Relaxed surfaces of PdZnTi4Ga10 (P4/mmm)

Miller indices refer to the conventional cell with roughly a = 5.6 Å, c = 7.7 Å. A slab's termination, or an adsorbate's site, needn't be the most stable one. Unless it was free, the lattice is the bulk crystal's, which may come from another functional.

A (101) slab with O added as an adsorbate (Ga20OPd2Ti8Zn2), relaxed in RPBE with the first 16 atoms held:
33
Lattice="5.713 0 0 0 9.7484 0 0 0 21.7366" pbc="T T F"
Ga 2.856 1.46 5.925
Ga 1.419 3.941 5.939
Ga 4.294 3.941 5.939
Ga 1.386 8.696 5.887
Ga 4.327 8.696 5.887
Pd 0 6.291 6.172
Ti 0 1.457 6.34
Ti 2.856 6.346 6.253
Ti 0 4.726 8.448
Zn 2.856 4.726 8.448
Ga 1.412 7.109 8.389
Ga 4.301 7.109 8.389
Ga 0 9.601 8.448
Ti 2.856 9.601 8.448
Ga 1.412 2.344 8.507
Ga 4.301 2.344 8.507
Ti 5.701 7.922 10.644
Ti 2.858 3.072 10.679
Ga 1.38 5.422 10.693
Ga 4.349 5.392 10.748
Ga 2.858 7.998 10.782
Ga 1.475 0.667 10.907
Ga 4.305 0.682 10.851
Pd 0.032 3 11.051
Ti 2.829 6.274 12.823
Ti 0.145 1.341 13.241
Ga 4.242 3.815 13.171
Ga 1.459 3.92 13.169
Ga 5.673 6.262 13.268
Ga 1.413 8.623 13.31
Ga 4.269 8.685 13.395
Zn 3.131 1.352 13.611
O 1.35 2.191 14.318

A (101) slab with O added as an adsorbate (Ga20OPd2Ti8Zn2), relaxed in RPBE with the first 16 atoms held:
33
Lattice="5.713 0 0 0 9.7484 0 0 0 21.7366" pbc="T T F"
Zn 2.856 1.362 5.914
Ga 1.446 8.745 5.885
Ga 4.267 8.745 5.885
Ga 1.402 3.763 5.995
Ga 4.311 3.763 5.995
Ga 0 6.282 5.965
Ti 0 1.337 6.258
Ti 2.856 6.276 6.397
Ga 1.412 0.689 8.44
Ga 4.301 0.689 8.44
Pd 0 3.052 8.474
Ti 2.856 3.052 8.474
Ga 1.412 5.416 8.507
Ga 4.301 5.416 8.507
Ti 0 7.926 8.474
Ga 2.856 7.926 8.474
Ti 2.856 9.61 10.678
Ga 1.435 2.328 10.756
Ga 4.278 2.328 10.756
Ti 0 4.726 10.842
Zn 2.856 4.691 10.826
Ga 0 9.52 10.803
Ga 1.444 7.151 10.858
Ga 4.269 7.151 10.858
Ti 0 1.383 12.925
Pd 0 6.279 12.979
Ti 2.856 6.261 13.139
Ga 2.856 1.341 13.278
Ga 1.308 3.784 13.326
Ga 4.405 3.784 13.326
Ga 1.387 8.663 13.393
Ga 4.326 8.663 13.393
O 2.856 4.745 14.241

A (101) slab with O added as an adsorbate (Ga20OPd2Ti8Zn2), relaxed in RPBE with the first 16 atoms held:
33
Lattice="5.713 0 0 0 9.7484 0 0 0 21.7366" pbc="T T F"
Zn 2.856 1.362 5.914
Ga 1.446 8.745 5.885
Ga 4.267 8.745 5.885
Ga 1.402 3.763 5.995
Ga 4.311 3.763 5.995
Ga 0 6.282 5.965
Ti 0 1.337 6.258
Ti 2.856 6.276 6.397
Ga 1.412 0.689 8.44
Ga 4.301 0.689 8.44
Pd 0 3.052 8.474
Ti 2.856 3.052 8.474
Ga 1.412 5.416 8.507
Ga 4.301 5.416 8.507
Ti 0 7.926 8.474
Ga 2.856 7.926 8.474
Ti 2.853 9.582 10.728
Ga 5.707 9.564 10.743
Ga 1.445 2.331 10.758
Ga 4.259 2.354 10.755
Ti 0.004 4.721 10.791
Zn 2.851 4.706 10.839
Ga 4.234 7.116 10.822
Ga 1.379 7.163 10.92
Ti 5.697 1.473 12.887
Pd 5.529 6.229 12.969
Ga 4.385 8.78 13.133
Ti 2.708 6.478 13.22
Ga 1.375 3.927 13.259
Ga 4.246 3.955 13.348
Ga 2.889 1.514 13.354
Ga 1.323 8.993 13.49
O 2.085 7.531 14.518

A (101) slab with O added as an adsorbate (Ga20OPd2Ti8Zn2), relaxed in RPBE with the first 16 atoms held:
33
Lattice="5.713 0 0 0 9.7484 0 0 0 21.7366" pbc="T T F"
Zn 2.856 1.362 5.914
Ga 1.446 8.745 5.885
Ga 4.267 8.745 5.885
Ga 1.402 3.763 5.995
Ga 4.311 3.763 5.995
Ga 0 6.282 5.965
Ti 0 1.337 6.258
Ti 2.856 6.276 6.397
Ga 1.412 0.689 8.44
Ga 4.301 0.689 8.44
Pd 0 3.052 8.474
Ti 2.856 3.052 8.474
Ga 1.412 5.416 8.507
Ga 4.301 5.416 8.507
Ti 0 7.926 8.474
Ga 2.856 7.926 8.474
Ti 2.856 9.608 10.644
Ga 1.439 2.347 10.758
Ga 4.274 2.347 10.758
Ti 0 4.759 10.803
Ga 0 9.508 10.803
Zn 2.856 4.733 10.884
Ga 1.473 7.156 10.923
Ga 4.24 7.156 10.923
Ti 0 1.41 12.888
Pd 0 6.198 13
Ga 2.856 1.404 13.326
Ga 1.403 3.825 13.279
Ga 4.31 3.825 13.279
Ga 1.379 8.74 13.343
Ga 4.334 8.74 13.343
Ti 2.856 6.307 13.645
O 2.856 6.241 15.285

A (101) slab with CO added as an adsorbate (CGa20OPd2Ti8Zn2), relaxed in RPBE with the first 16 atoms held:
34
Lattice="5.713 0 0 0 9.7484 0 0 0 21.7366" pbc="T T F"
Ga 2.856 1.46 5.925
Ga 1.419 3.941 5.939
Ga 4.294 3.941 5.939
Ga 1.386 8.696 5.887
Ga 4.327 8.696 5.887
Pd 0 6.291 6.172
Ti 0 1.457 6.34
Ti 2.856 6.346 6.253
Ti 0 4.726 8.448
Zn 2.856 4.726 8.448
Ga 1.412 7.109 8.389
Ga 4.301 7.109 8.389
Ga 0 9.601 8.448
Ti 2.856 9.601 8.448
Ga 1.412 2.344 8.507
Ga 4.301 2.344 8.507
Ti 0 7.927 10.633
Ti 2.859 3.042 10.736
Ga 1.432 0.65 10.845
Ga 4.281 0.65 10.845
Pd 0.003 3.04 10.829
Ga 1.377 5.402 10.762
Ga 4.336 5.402 10.762
Ga 2.856 7.985 10.787
Ti 2.857 6.27 12.84
Ti 0 1.315 13.077
Ga 1.412 3.755 13.242
Ga 4.303 3.755 13.241
Zn 2.855 1.349 13.326
Ga 0 6.286 13.268
Ga 1.445 8.711 13.349
Ga 4.269 8.712 13.349
C 0.004 1.321 15.17
O 0.008 1.316 16.331

A (101) slab with CO added as an adsorbate (CGa20OPd2Ti8Zn2), relaxed in RPBE with the first 16 atoms held:
34
Lattice="5.713 0 0 0 9.7484 0 0 0 21.7366" pbc="T T F"
Zn 2.856 1.362 5.914
Ga 1.446 8.745 5.885
Ga 4.267 8.745 5.885
Ga 1.402 3.763 5.995
Ga 4.311 3.763 5.995
Ga 0 6.282 5.965
Ti 0 1.337 6.258
Ti 2.856 6.276 6.397
Ga 1.412 0.689 8.44
Ga 4.301 0.689 8.44
Pd 0 3.052 8.474
Ti 2.856 3.052 8.474
Ga 1.412 5.416 8.507
Ga 4.301 5.416 8.507
Ti 0 7.926 8.474
Ga 2.856 7.926 8.474
Ti 2.857 9.594 10.675
Ga 1.439 2.332 10.766
Ga 4.275 2.331 10.765
Ti 0 4.738 10.814
Zn 2.857 4.673 10.822
Ga 0 9.547 10.804
Ga 1.416 7.153 10.856
Ga 4.298 7.153 10.856
Ti 0 1.435 12.91
Pd 0.002 6.289 13.044
Ti 2.858 6.341 13.038
Ga 2.857 1.429 13.328
Ga 1.41 3.923 13.313
Ga 4.305 3.923 13.312
Ga 1.381 8.709 13.367
Ga 4.334 8.71 13.365
C 2.869 6.299 15.134
O 2.875 6.283 16.294
